Relaxed surfaces of LaAsCa4Se4 (I4/m)

Miller indices refer to the conventional cell with roughly a = 9.5 Å, c = 6.0 Å. A slab's termination, or an adsorbate's site, needn't be the most stable one. Unless it was free, the lattice is the bulk crystal's, which may come from another functional.

A (310) slab (4 As, 16 Ca, 4 La and 16 Se atoms), relaxed in r2SCAN+rVV10:
40
Lattice="5.9794 0 0 2.9897 14.9519 0 0 0 24.6861" pbc="T T F"
Se 0 0.001 7.792
Se 2.99 2.951 7.84
As 5.979 5.986 7.787
Se 5.979 11.946 7.816
La 2.99 5.978 7.862
Se 2.99 9.018 7.853
Ca 5.979 8.963 7.94
Ca 5.979 3.034 7.964
Ca 2.99 11.957 7.953
Ca 5.979 14.921 7.986
La 0 0.003 10.835
Ca 2.99 2.952 10.844
Se 2.99 5.958 10.836
Ca 5.979 5.99 10.766
Se 5.979 8.993 10.83
Ca 5.979 11.997 10.799
As 2.99 0.003 10.886
Se 5.979 3.029 10.909
Ca 2.99 8.969 10.859
Se 2.99 11.929 10.86
Ca 2.99 0.002 13.828
Se 5.979 5.942 13.777
Ca 2.99 6.019 13.842
As 2.99 8.968 13.801
Se 5.979 11.994 13.826
Se 2.99 3.013 13.85
Ca 5.979 2.981 13.92
La 5.979 8.968 13.851
Ca 2.99 11.926 13.888
Se 2.99 14.93 13.856
Ca 5.979 0.008 16.746
Ca 5.979 5.937 16.722
Ca 2.99 9.002 16.7
Ca 5.979 11.966 16.733
La 2.99 2.993 16.824
Se 2.99 6.02 16.846
Se 5.979 14.905 16.834
As 5.979 2.985 16.899
Se 5.979 8.97 16.894
Se 2.99 11.977 16.871

A (001) slab (4 As, 16 Ca, 4 La and 16 Se atoms), relaxed in r2SCAN+rVV10:
40
Lattice="9.4564 0 0 0 9.4564 0 0 0 24.6091" pbc="T T F"
Se 6.599 0.916 7.787
Se 0.916 2.857 7.787
As 4.728 4.728 7.818
Se 8.54 6.599 7.787
Se 2.857 8.54 7.787
La 0 0 7.921
Ca 3.806 1.956 7.906
Ca 7.5 3.806 7.906
Ca 1.956 5.651 7.906
Ca 5.651 7.5 7.906
As 0 0 10.788
Ca 6.644 0.937 10.785
Se 3.789 1.852 10.839
Ca 0.937 2.812 10.785
Se 7.605 3.789 10.839
La 4.728 4.728 10.774
Se 1.852 5.667 10.839
Ca 8.52 6.644 10.785
Se 5.667 7.605 10.839
Ca 2.812 8.52 10.785
La 0 0 13.835
Se 6.58 0.939 13.77
Ca 3.791 1.916 13.824
Se 0.939 2.876 13.77
Ca 7.54 3.791 13.824
As 4.728 4.728 13.821
Ca 1.916 5.665 13.824
Se 8.517 6.58 13.77
Ca 5.665 7.54 13.824
Se 2.876 8.517 13.77
Ca 6.684 0.923 16.703
Ca 0.923 2.772 16.703
La 4.728 4.728 16.688
Ca 8.534 6.684 16.703
Ca 2.772 8.534 16.703
As 0 0 16.792
Se 3.812 1.871 16.822
Se 7.585 3.812 16.822
Se 1.871 5.644 16.822
Se 5.644 7.585 16.822

A (110) slab (2 As, 8 Ca, 2 La and 8 Se atoms), relaxed in r2SCAN+rVV10:
20
Lattice="5.9794 0 0 2.9897 6.6867 0 0 0 27.7185" pbc="T T F"
Se 5.979 1.535 7.794
Ca 2.99 1.512 8.027
Se 2.99 4.011 9.225
Ca 5.979 3.966 9.349
La 5.979 0.027 10.396
As 5.979 6.685 10.457
Ca 2.99 2.646 11.883
Se 5.979 2.673 11.942
Ca 5.979 5.391 13.144
Se 2.99 5.346 13.184
Se 2.99 1.341 14.534
Ca 5.979 1.295 14.574
Ca 2.99 4.041 15.836
Se 5.979 4.014 15.776
As 0 0.001 17.261
La 5.979 6.66 17.322
Ca 5.979 2.721 18.37
Se 2.99 2.676 18.493
Ca 2.99 5.174 19.691
Se 5.979 5.152 19.925

A (100) slab (3 As, 12 Ca, 3 La and 12 Se atoms), relaxed in r2SCAN+rVV10 with the first 10 atoms held:
30
Lattice="5.9794 0 0 0 9.4564 0 0 0 28.909" pbc="T T F"
Se 2.99 3.792 12.548
Ca 0 3.793 12.623
Ca 2.99 0.935 13.497
Se 0 0.937 13.572
Ca 0 7.529 14.489
Se 2.99 7.604 14.488
As 0 4.728 15.424
La 2.99 4.728 15.424
Ca 0 1.927 16.359
Se 2.99 1.852 16.361
Se 0 8.3 7.801
Ca 2.99 8.216 8.037
Se 2.99 5.538 8.823
Ca 0 5.654 8.94
Se 0 2.904 9.768
Ca 2.99 2.868 9.862
La 0 0.038 10.564
As 2.99 0.017 10.627
Ca 2.99 6.652 11.623
Se 0 6.617 11.672
Se 0 8.508 17.301
Ca 2.99 8.523 17.362
Ca 0 5.624 18.322
Se 2.99 5.625 18.342
Ca 2.99 2.73 19.104
Se 0 2.84 19.191
La 0 0 20.119
As 2.99 0.072 20.174
Ca 2.99 6.832 20.95
Se 0 6.659 21.111
